Relaxed structures: amorphous Ge0.9Zr0.1O2 on GaN

The learned potential PET-MAD made the insulator by melting and quenching. DFT then relaxed each cell, the stacks only partly.

A periodic stack with two interfaces, and hydrogen caps where the channel is cut (Ga120Ge36H18N120O89Zr4), relaxed in r2SCAN:
387
Lattice="9.5674 5.5237 0 -9.5674 5.5237 0 0 0 47.6781" pbc="T T T"
Ga -6.405 5.378 0.021
Ga 3.222 5.488 -0.001
Ga -1.546 8.266 0.048
Ga -1.608 2.753 0.089
Ga 0.033 5.512 0.068
Ga 6.404 5.495 0.106
Ga 4.746 8.302 0.079
Ga 0.007 11.042 0.108
N -6.401 7.309 0.483
N -4.718 4.622 0.637
N -1.586 4.62 0.631
N 1.623 4.581 0.632
N -3.174 7.338 0.561
N 3.18 7.325 0.64
N 0.055 7.36 0.633
N -0.007 1.848 0.669
N 4.806 4.561 0.651
N 6.347 7.35 0.695
N -1.594 10.087 0.698
N 1.559 10.115 0.76
Ga -6.386 7.357 2.528
Ga -3.19 7.356 2.548
Ga 0.004 1.844 2.602
Ga -4.767 4.612 2.588
Ga -1.602 4.612 2.584
Ga 1.6 4.599 2.586
Ga 4.786 4.596 2.594
Ga 0.014 7.37 2.585
Ga 3.18 7.359 2.587
Ga 6.373 7.364 2.622
Ga -1.593 10.12 2.624
Ga 1.59 10.12 2.645
N 0 0 3.237
N -4.784 2.762 3.237
N -1.595 2.762 3.237
N 1.595 2.762 3.237
N 4.784 2.762 3.237
N -6.378 5.524 3.237
N -3.189 5.524 3.237
N 0 5.524 3.237
N 3.189 5.524 3.237
N 6.378 5.524 3.237
N -1.595 8.286 3.237
N 1.595 8.286 3.237
Ga 0 0 5.194
Ga -4.784 2.762 5.194
Ga -1.595 2.762 5.194
Ga 1.595 2.762 5.194
Ga 4.784 2.762 5.194
Ga -6.378 5.524 5.194
Ga -3.189 5.524 5.194
Ga 0 5.524 5.194
Ga 3.189 5.524 5.194
Ga 6.378 5.524 5.194
Ga -1.595 8.286 5.194
Ga 1.595 8.286 5.194
N -3.189 1.841 5.835
N 0 1.841 5.835
N 3.189 1.841 5.835
N -7.973 4.603 5.835
N -4.784 4.603 5.835
N -1.595 4.603 5.835
N 1.595 4.603 5.835
N 4.784 4.603 5.835
N 7.973 4.603 5.835
N -3.189 7.365 5.835
N 0 7.365 5.835
N 3.189 7.365 5.835
Ga -3.189 1.841 7.792
Ga 0 1.841 7.792
Ga 3.189 1.841 7.792
Ga -7.973 4.603 7.792
Ga -4.784 4.603 7.792
Ga -1.595 4.603 7.792
Ga 1.595 4.603 7.792
Ga 4.784 4.603 7.792
Ga 7.973 4.603 7.792
Ga -3.189 7.365 7.792
Ga 0 7.365 7.792
Ga 3.189 7.365 7.792
N 0 0 8.432
N -4.784 2.762 8.432
N -1.595 2.762 8.432
N 1.595 2.762 8.432
N 4.784 2.762 8.432
N -6.378 5.524 8.432
N -3.189 5.524 8.432
N 0 5.524 8.432
N 3.189 5.524 8.432
N 6.378 5.524 8.432
N -1.595 8.286 8.432
N 1.595 8.286 8.432
Ga 0 0 10.389
Ga -4.784 2.762 10.389
Ga -1.595 2.762 10.389
Ga 1.595 2.762 10.389
Ga 4.784 2.762 10.389
Ga -6.378 5.524 10.389
Ga -3.189 5.524 10.389
Ga 0 5.524 10.389
Ga 3.189 5.524 10.389
Ga 6.378 5.524 10.389
Ga -1.595 8.286 10.389
Ga 1.595 8.286 10.389
N -3.189 1.841 11.029
N 0 1.841 11.029
N 3.189 1.841 11.029
N -7.973 4.603 11.029
N -4.784 4.603 11.029
N -1.595 4.603 11.029
N 1.595 4.603 11.029
N 4.784 4.603 11.029
N 7.973 4.603 11.029
N -3.189 7.365 11.029
N 0 7.365 11.029
N 3.189 7.365 11.029
H -3.189 1.841 12.049
H 0 1.841 12.049
H 3.189 1.841 12.049
H -7.973 4.603 12.049
H -1.595 4.603 12.049
H 4.784 4.603 12.049
H -3.189 7.365 12.049
H 0 7.365 12.049
H 3.189 7.365 12.049
H -3.189 1.841 16.009
H 0 1.841 16.009
H 3.189 1.841 16.009
H -7.973 4.603 16.009
H -1.595 4.603 16.009
H 4.784 4.603 16.009
H -3.189 7.365 16.009
H 0 7.365 16.009
H 3.189 7.365 16.009
N -3.189 1.841 17.029
N 0 1.841 17.029
N 3.189 1.841 17.029
N -7.973 4.603 17.029
N -4.784 4.603 17.029
N -1.595 4.603 17.029
N 1.595 4.603 17.029
N 4.784 4.603 17.029
N 7.973 4.603 17.029
N -3.189 7.365 17.029
N 0 7.365 17.029
N 3.189 7.365 17.029
Ga 0 0 17.669
Ga -4.784 2.762 17.669
Ga -1.595 2.762 17.669
Ga 1.595 2.762 17.669
Ga 4.784 2.762 17.669
Ga -6.378 5.524 17.669
Ga -3.189 5.524 17.669
Ga 0 5.524 17.669
Ga 3.189 5.524 17.669
Ga 6.378 5.524 17.669
Ga -1.595 8.286 17.669
Ga 1.595 8.286 17.669
N 0 0 19.626
N -4.784 2.762 19.626
N -1.595 2.762 19.626
N 1.595 2.762 19.626
N 4.784 2.762 19.626
N -6.378 5.524 19.626
N -3.189 5.524 19.626
N 0 5.524 19.626
N 3.189 5.524 19.626
N 6.378 5.524 19.626
N -1.595 8.286 19.626
N 1.595 8.286 19.626
Ga -3.189 1.841 20.266
Ga 0 1.841 20.266
Ga 3.189 1.841 20.266
Ga -7.973 4.603 20.266
Ga -4.784 4.603 20.266
Ga -1.595 4.603 20.266
Ga 1.595 4.603 20.266
Ga 4.784 4.603 20.266
Ga 7.973 4.603 20.266
Ga -3.189 7.365 20.266
Ga 0 7.365 20.266
Ga 3.189 7.365 20.266
N -3.189 1.841 22.223
N 0 1.841 22.223
N 3.189 1.841 22.223
N -7.973 4.603 22.223
N -4.784 4.603 22.223
N -1.595 4.603 22.223
N 1.595 4.603 22.223
N 4.784 4.603 22.223
N 7.973 4.603 22.223
N -3.189 7.365 22.223
N 0 7.365 22.223
N 3.189 7.365 22.223
Ga 0 0 22.863
Ga -4.784 2.762 22.863
Ga -1.595 2.762 22.863
Ga 1.595 2.762 22.863
Ga 4.784 2.762 22.863
Ga -6.378 5.524 22.863
Ga -3.189 5.524 22.863
Ga 0 5.524 22.863
Ga 3.189 5.524 22.863
Ga 6.378 5.524 22.863
Ga -1.595 8.286 22.863
Ga 1.595 8.286 22.863
N 0 0 24.82
N -4.784 2.762 24.82
N -1.595 2.762 24.82
N 1.595 2.762 24.82
N 4.784 2.762 24.82
N -6.378 5.524 24.82
N -3.189 5.524 24.82
N 0 5.524 24.82
N 3.189 5.524 24.82
N 6.378 5.524 24.82
N -1.595 8.286 24.82
N 1.595 8.286 24.82
Ga -0.008 1.843 25.443
Ga 1.592 4.608 25.443
Ga 4.793 4.602 25.444
Ga -3.187 1.844 25.462
Ga 3.187 1.846 25.476
Ga -7.973 4.607 25.469
Ga -4.786 4.621 25.481
Ga -1.602 4.608 25.467
Ga 7.965 4.602 25.452
Ga -3.183 7.359 25.459
Ga 0.006 7.378 25.486
Ga 3.187 7.365 25.5
N -3.197 1.861 27.404
N -0.029 1.853 27.377
N -7.989 4.643 27.411
N -1.613 4.631 27.398
N 1.578 4.623 27.378
N 4.813 4.597 27.374
N 7.948 4.616 27.387
N -4.824 4.668 27.429
N -3.172 7.359 27.387
N 3.168 1.898 27.468
N 3.187 7.348 27.503
N 0.028 7.427 27.455
Ga -4.777 2.805 28.039
Ga -1.625 2.784 28.045
Ga 1.519 2.792 27.986
Ga 3.191 5.459 28.022
Ga 6.382 5.546 28.038
Ga 9.526 5.54 27.987
Ga -0.015 5.578 28.013
Ga -4.735 8.288 27.994
Ga -3.194 5.522 28.115
Ga -6.424 5.571 28.103
Ga -1.596 8.316 28.052
Ga 1.613 8.351 28.149
O -4.473 3.255 29.757
O 3.448 4.804 29.777
O 0.107 5.494 29.834
O 9.242 5.667 29.788
O -1.454 2.931 29.856
O 1.308 2.931 29.911
O 6.269 5.623 29.891
O -3.039 5.742 29.945
O -6.786 5.865 29.937
O -4.613 8.016 29.905
O -1.784 8.375 29.882
O 1.774 8.681 29.949
Ge -0.167 3.924 30.466
Ge -3.013 7.354 30.554
Ge 4.8 5.414 30.755
Zr 3.1 2.784 30.918
Ge -7.278 4.48 30.941
Ge -4.73 2.914 31.403
Ge 8.863 5.404 31.39
O 4.178 6.817 31.557
O -5.995 3.969 32.039
O 4.831 4.124 32.007
O 0.899 10.37 32.099
O -0.532 3.99 32.169
O 2.302 4.073 32.296
O 7.67 4.534 32.326
O -6.293 6.994 32.345
O -2.901 7.383 32.333
O -3.333 2.947 32.444
O -0.81 1.25 32.535
Ge -1.65 2.798 32.781
Ge 3.637 4.436 33.35
Ge -2.227 8.654 33.309
O -0.54 8.462 33.93
O 1.804 6.954 34.003
O 4.266 5.869 34.093
Ge -6.475 7.131 34.071
Zr 0.323 10.755 34.279
O 1.416 1.307 34.463
O -1.588 2.979 34.521
O -0.899 5.785 34.517
O 3.698 3.176 34.556
Ge 0.231 7.09 34.735
O -5.465 5.879 34.755
O -3.131 9.061 34.752
Ge 3.294 7.048 34.922
O 4.168 8.545 35.171
O 1.727 9.743 35.177
Ge -0.767 4.248 35.361
O 0.968 3.946 35.535
Ge -6.174 4.537 35.61
O 8.443 5.227 35.621
Ge 6.909 4.588 36.128
O 5.839 5.954 36.393
O 0.497 7.413 36.42
O 3.044 6.377 36.532
O 2.799 2.266 36.976
O -1.446 4.427 36.963
Ge 1.451 3.355 37.124
O -5.954 5.005 37.29
Ge 4.484 6.072 37.5
O -2.704 9.199 37.655
O 0.215 2.371 37.895
Ge 0.818 6.503 37.861
O 1.336 4.822 38.102
Ge -6.1 6.568 38.059
O 4.197 4.494 38.196
Ge -1.189 3.313 38.327
O -2.543 2.257 38.398
O -0.768 6.679 38.611
O -4.58 7.272 38.646
Ge 5.491 3.433 38.739
O 4.467 7.319 38.7
O 1.893 7.296 38.973
O -7.142 6.281 39.433
Ge -3.833 2.658 39.514
O -4.119 4.399 39.671
O -1.212 4.159 39.882
Ge -0.989 5.893 40.135
O 5.707 3.989 40.441
Ge 1.996 6.709 40.614
O 3.177 3.056 40.68
O -2.496 6.475 40.797
O -0.781 1.696 40.954
O 3.405 5.771 41.047
Ge -6.623 6.886 40.99
O -3.539 2.21 41.124
Ge -3.783 5.318 41.132
O 0.443 6.065 41.135
Ge 4.198 4.282 41.328
O 2.373 8.111 41.524
O 0.65 10.105 41.461
O -5.322 5.936 41.58
Ge 0.225 0.687 41.894
O 1.785 1.382 42.273
Zr -2.013 2.519 42.397
Ge 1.495 9.096 42.614
O -3.125 4.589 42.669
O 4.185 4.176 43.2
O -0.774 0.649 43.338
O -3.968 7.034 43.443
O -0.751 3.557 43.583
O -6.858 4.115 43.75
O 1.552 4.958 43.738
O -1.214 6.414 43.737
O 6.31 7.205 43.661
O 0.138 8.635 43.7
O 6.763 3.994 43.773
O 3.397 7.067 43.829
Ge -2.836 5.815 44.038
Ge -4.142 8.582 44.219
Ge 3.136 5.411 44.264
Zr -1.16 10.232 44.668
Ge 0.385 4.07 44.754
Ge -0.15 7.216 44.928
Ge 3.1 8.423 44.991
Ge 6.406 7.324 45.347
O -3.252 5.363 45.654
O 1.516 7.602 45.716
O 1.175 2.952 45.791
O -0.076 5.519 45.837
O -4.745 8.255 45.77
O 3.533 5.154 45.896
O 6.743 5.667 45.934
O 4.816 7.954 45.883
O -1.27 8.258 45.86
O -1.89 2.791 45.965
O 0.067 10.83 46.01
O -6.61 3.987 46.399
Ga -3.154 5.504 47.519
Ga 1.544 2.759 47.581
Ga -4.775 8.273 47.594
Ga 1.656 8.34 47.606

A periodic stack with two interfaces, and hydrogen caps where the channel is cut (Ga120Ge36H18N120O89Zr4), relaxed in r2SCAN:
387
Lattice="9.5674 5.5237 0 -9.5674 5.5237 0 0 0 48.5718" pbc="T T T"
Ga 1.632 2.777 0.046
Ga 1.584 8.346 0.02
Ga -4.806 2.776 0.063
Ga 4.754 2.793 0.111
Ga -6.356 5.526 0.1
Ga 6.347 5.538 0.11
N -1.603 4.599 0.5
N 0.004 1.866 0.637
N 1.545 4.636 0.619
N 7.967 4.622 0.607
N -0.047 7.393 0.615
N -3.171 1.85 0.659
N 3.194 1.847 0.705
N -7.981 4.638 0.67
N -4.765 4.582 0.728
N 4.732 4.668 0.671
N -3.206 7.362 0.662
N 3.169 7.394 0.665
Ga -1.592 4.605 2.549
Ga -3.186 1.847 2.614
Ga 0.001 1.844 2.592
Ga 3.189 1.84 2.629
Ga -7.975 4.605 2.605
Ga -4.778 4.6 2.634
Ga 1.587 4.613 2.575
Ga 4.768 4.617 2.614
Ga -3.188 7.362 2.601
Ga -0.008 7.368 2.575
Ga 3.185 7.366 2.596
Ga -1.589 10.125 2.586
N 0 0 3.237
N -4.784 2.762 3.237
N -1.595 2.762 3.237
N 1.595 2.762 3.237
N 4.784 2.762 3.237
N -6.378 5.524 3.237
N -3.189 5.524 3.237
N 0 5.524 3.237
N 3.189 5.524 3.237
N 6.378 5.524 3.237
N -1.595 8.286 3.237
N 1.595 8.286 3.237
Ga 0 0 5.194
Ga -4.784 2.762 5.194
Ga -1.595 2.762 5.194
Ga 1.595 2.762 5.194
Ga 4.784 2.762 5.194
Ga -6.378 5.524 5.194
Ga -3.189 5.524 5.194
Ga 0 5.524 5.194
Ga 3.189 5.524 5.194
Ga 6.378 5.524 5.194
Ga -1.595 8.286 5.194
Ga 1.595 8.286 5.194
N -3.189 1.841 5.835
N 0 1.841 5.835
N 3.189 1.841 5.835
N -7.973 4.603 5.835
N -4.784 4.603 5.835
N -1.595 4.603 5.835
N 1.595 4.603 5.835
N 4.784 4.603 5.835
N 7.973 4.603 5.835
N -3.189 7.365 5.835
N 0 7.365 5.835
N 3.189 7.365 5.835
Ga -3.189 1.841 7.791
Ga 0 1.841 7.791
Ga 3.189 1.841 7.791
Ga -7.973 4.603 7.791
Ga -4.784 4.603 7.791
Ga -1.595 4.603 7.791
Ga 1.595 4.603 7.791
Ga 4.784 4.603 7.791
Ga 7.973 4.603 7.791
Ga -3.189 7.365 7.791
Ga 0 7.365 7.791
Ga 3.189 7.365 7.791
N 0 0 8.432
N -4.784 2.762 8.432
N -1.595 2.762 8.432
N 1.595 2.762 8.432
N 4.784 2.762 8.432
N -6.378 5.524 8.432
N -3.189 5.524 8.432
N 0 5.524 8.432
N 3.189 5.524 8.432
N 6.378 5.524 8.432
N -1.595 8.286 8.432
N 1.595 8.286 8.432
Ga 0 0 10.389
Ga -4.784 2.762 10.389
Ga -1.595 2.762 10.389
Ga 1.595 2.762 10.389
Ga 4.784 2.762 10.389
Ga -6.378 5.524 10.389
Ga -3.189 5.524 10.389
Ga 0 5.524 10.389
Ga 3.189 5.524 10.389
Ga 6.378 5.524 10.389
Ga -1.595 8.286 10.389
Ga 1.595 8.286 10.389
N -3.189 1.841 11.029
N 0 1.841 11.029
N 3.189 1.841 11.029
N -7.973 4.603 11.029
N -4.784 4.603 11.029
N -1.595 4.603 11.029
N 1.595 4.603 11.029
N 4.784 4.603 11.029
N 7.973 4.603 11.029
N -3.189 7.365 11.029
N 0 7.365 11.029
N 3.189 7.365 11.029
H -3.189 1.841 12.049
H 0 1.841 12.049
H 3.189 1.841 12.049
H -7.973 4.603 12.049
H -1.595 4.603 12.049
H 4.784 4.603 12.049
H -3.189 7.365 12.049
H 0 7.365 12.049
H 3.189 7.365 12.049
H -3.189 1.841 16.009
H 0 1.841 16.009
H 3.189 1.841 16.009
H -7.973 4.603 16.009
H -1.595 4.603 16.009
H 4.784 4.603 16.009
H -3.189 7.365 16.009
H 0 7.365 16.009
H 3.189 7.365 16.009
N -3.189 1.841 17.029
N 0 1.841 17.029
N 3.189 1.841 17.029
N -7.973 4.603 17.029
N -4.784 4.603 17.029
N -1.595 4.603 17.029
N 1.595 4.603 17.029
N 4.784 4.603 17.029
N 7.973 4.603 17.029
N -3.189 7.365 17.029
N 0 7.365 17.029
N 3.189 7.365 17.029
Ga 0 0 17.669
Ga -4.784 2.762 17.669
Ga -1.595 2.762 17.669
Ga 1.595 2.762 17.669
Ga 4.784 2.762 17.669
Ga -6.378 5.524 17.669
Ga -3.189 5.524 17.669
Ga 0 5.524 17.669
Ga 3.189 5.524 17.669
Ga 6.378 5.524 17.669
Ga -1.595 8.286 17.669
Ga 1.595 8.286 17.669
N 0 0 19.626
N -4.784 2.762 19.626
N -1.595 2.762 19.626
N 1.595 2.762 19.626
N 4.784 2.762 19.626
N -6.378 5.524 19.626
N -3.189 5.524 19.626
N 0 5.524 19.626
N 3.189 5.524 19.626
N 6.378 5.524 19.626
N -1.595 8.286 19.626
N 1.595 8.286 19.626
Ga -3.189 1.841 20.266
Ga 0 1.841 20.266
Ga 3.189 1.841 20.266
Ga -7.973 4.603 20.266
Ga -4.784 4.603 20.266
Ga -1.595 4.603 20.266
Ga 1.595 4.603 20.266
Ga 4.784 4.603 20.266
Ga 7.973 4.603 20.266
Ga -3.189 7.365 20.266
Ga 0 7.365 20.266
Ga 3.189 7.365 20.266
N -3.189 1.841 22.223
N 0 1.841 22.223
N 3.189 1.841 22.223
N -7.973 4.603 22.223
N -4.784 4.603 22.223
N -1.595 4.603 22.223
N 1.595 4.603 22.223
N 4.784 4.603 22.223
N 7.973 4.603 22.223
N -3.189 7.365 22.223
N 0 7.365 22.223
N 3.189 7.365 22.223
Ga 0 0 22.863
Ga -4.784 2.762 22.863
Ga -1.595 2.762 22.863
Ga 1.595 2.762 22.863
Ga 4.784 2.762 22.863
Ga -6.378 5.524 22.863
Ga -3.189 5.524 22.863
Ga 0 5.524 22.863
Ga 3.189 5.524 22.863
Ga 6.378 5.524 22.863
Ga -1.595 8.286 22.863
Ga 1.595 8.286 22.863
N 0 0 24.82
N -4.784 2.762 24.82
N -1.595 2.762 24.82
N 1.595 2.762 24.82
N 4.784 2.762 24.82
N -6.378 5.524 24.82
N -3.189 5.524 24.82
N 0 5.524 24.82
N 3.189 5.524 24.82
N 6.378 5.524 24.82
N -1.595 8.286 24.82
N 1.595 8.286 24.82
Ga 0.007 1.841 25.418
Ga -3.195 1.854 25.429
Ga -1.594 4.61 25.45
Ga 7.966 4.6 25.445
Ga -4.775 4.608 25.475
Ga 1.605 4.611 25.479
Ga 4.764 4.598 25.478
Ga -6.37 7.361 25.475
Ga -3.188 7.358 25.518
Ga 0.003 7.371 25.482
Ga 3.183 7.355 25.494
Ga 1.612 10.103 25.481
N 0.037 1.819 27.359
N -3.167 1.884 27.357
N -4.742 4.615 27.4
N -1.562 4.583 27.381
N 1.624 4.596 27.429
N 4.76 4.58 27.415
N 7.96 4.612 27.382
N -6.362 7.346 27.43
N 3.201 7.325 27.421
N -0.004 7.366 27.416
N 1.634 10.049 27.436
N -3.173 7.335 27.517
Ga -1.559 2.737 27.904
Ga 0.035 10.995 27.927
Ga 1.609 2.763 27.962
Ga 0.028 5.531 28.026
Ga 6.361 5.542 27.953
Ga 4.789 8.271 28.043
Ga 4.802 2.774 28.096
Ga -6.347 5.457 28.071
Ga -3.149 5.456 28.128
Ga -1.562 8.306 28.091
Ga 3.212 5.532 28.208
Ga 1.622 8.21 28.18
O 5.73 6.03 29.56
O 0.04 0.052 29.744
O -5.373 3.178 29.684
O -0.067 5.329 29.843
O 1.544 2.458 29.947
O -1.207 2.712 29.871
O -2.914 4.991 29.944
O -6.374 5.704 29.898
O 1.276 7.91 29.948
O -1.698 8.568 29.877
O 4.465 2.848 29.967
O 2.839 5.53 30.005
Ge 0.014 1.558 30.541
Ge -1.381 4.471 30.542
Ge -6.39 7.306 30.476
Ge 2.067 6.754 30.986
Ge 6.076 6.209 31.223
Ge -1.487 9.398 31.346
Ge -5.096 3.097 31.369
O 7.702 5.628 31.502
O -3.536 2.343 31.725
O 3.17 7.668 32.036
O 4.913 5.256 32.061
O 0.331 1.45 32.232
O -0.975 4.125 32.211
O -6.09 7.409 32.204
O -4.907 4.561 32.277
O 0.016 9.464 32.253
O 1.125 6.07 32.373
O -2.725 8.674 32.35
Zr 4.945 3.413 32.577
Ge 0.395 4.72 33.142
Ge -9.209 5.422 33.104
Zr -5.681 5.73 33.55
O 1.603 3.499 33.674
O -7.59 5.364 33.655
O -4.24 7.265 34.015
O 4.164 4.238 34.381
O 8.934 5.51 34.559
O -0.383 4.997 34.722
Ge 2.724 3.597 35.036
O -5.581 5.053 35.426
Ge -4.054 7.727 35.672
O 3.68 2.293 35.987
Ge -0.297 0.678 36.111
O -0.916 2.318 36.135
Ge -0.277 3.949 36.112
O -2.949 9.035 36.085
O 1.501 3.669 36.389
O -3.203 6.446 36.467
O -8.132 6.3 36.564
Ge -6.717 5.091 36.702
O 2.181 9.026 36.876
O -3.794 3.81 37.304
O 8.444 5.243 37.327
O -1.1 4.79 37.406
Ge -1.756 9.13 37.401
O -0.372 8.029 37.54
Ge -2.8 5.222 37.607
O 3.481 4.125 37.927
O 4.912 6.595 37.874
Zr 2.656 2.285 37.97
O -6.07 5.989 38.058
Ge 1.294 8.158 38.109
O 1.983 6.545 38.209
Ge -4.121 2.601 38.514
Ge 3.516 5.734 38.54
O -2.659 8.877 38.884
O -3.06 5.932 39.192
O 1.204 2.205 39.296
O -2.634 2.583 39.43
O 4.119 8.654 39.469
O 1.422 9.005 39.648
Ge -3.352 7.553 39.798
O -5.117 7.987 39.809
O 3.766 5.408 40.251
Ge 2.903 9.031 40.614
Ge 3.813 3.781 40.903
Ge 0.834 2.505 40.968
Ge -2.223 2.842 41.087
O -0.605 3.505 41.143
O -6.386 5.053 41.35
O -2.553 7.432 41.359
O 2.21 3.411 41.527
O -2.274 1.326 41.922
O 3.021 7.862 41.935
O -1.291 9.884 41.939
O 0.571 1.048 41.965
O -3.396 3.818 41.975
O 0.36 7.696 42.014
O 4.961 3.852 42.174
Ge -1.287 8.193 42.288
Ge 8.598 5.922 42.583
O -5.501 6.955 42.647
Ge -6.404 5.471 43.084
Ge 1.706 8.11 43.069
Ge 4.7 2.835 43.607
O 1.847 9.805 43.584
Ge -3.445 3.792 43.71
O -1.473 7.645 43.94
O -4.988 4.59 44.217
O -3.486 2.132 44.337
O 8.335 5.831 44.333
O 1.683 6.89 44.331
O 3.251 3.526 44.423
O 5.927 3.988 44.387
O -2.155 4.72 44.389
O 0.53 2.292 44.586
O -6.677 6.349 44.821
O -4.012 7.055 44.855
Ge 2.181 2.442 45.207
Zr -1.905 6.432 45.367
Ge -0.398 1.195 45.584
Ge -5.012 5.789 45.685
Ge 6.187 7.231 46.012
Ge 6.074 3.742 46.06
Ge 1.572 6.765 46.058
O -0.088 5.999 46.548
O -1.697 2.166 46.578
O 6.237 5.52 46.701
O -9.41 5.597 46.741
O -3.383 5.567 46.698
O 2.786 5.722 46.723
O -2.072 8.344 46.681
O 1.699 2.697 46.831
O 4.998 8.139 46.825
O 1.497 8.325 46.785
O 4.706 3.074 46.89
O -6.054 5.261 46.931
Ga -0.015 5.575 48.476
Ga 3.133 5.571 48.52
Ga -1.644 8.304 48.546
Ga 0.028 0.028 48.552
Ga -1.582 2.721 48.56
Ga -3.264 5.522 48.559
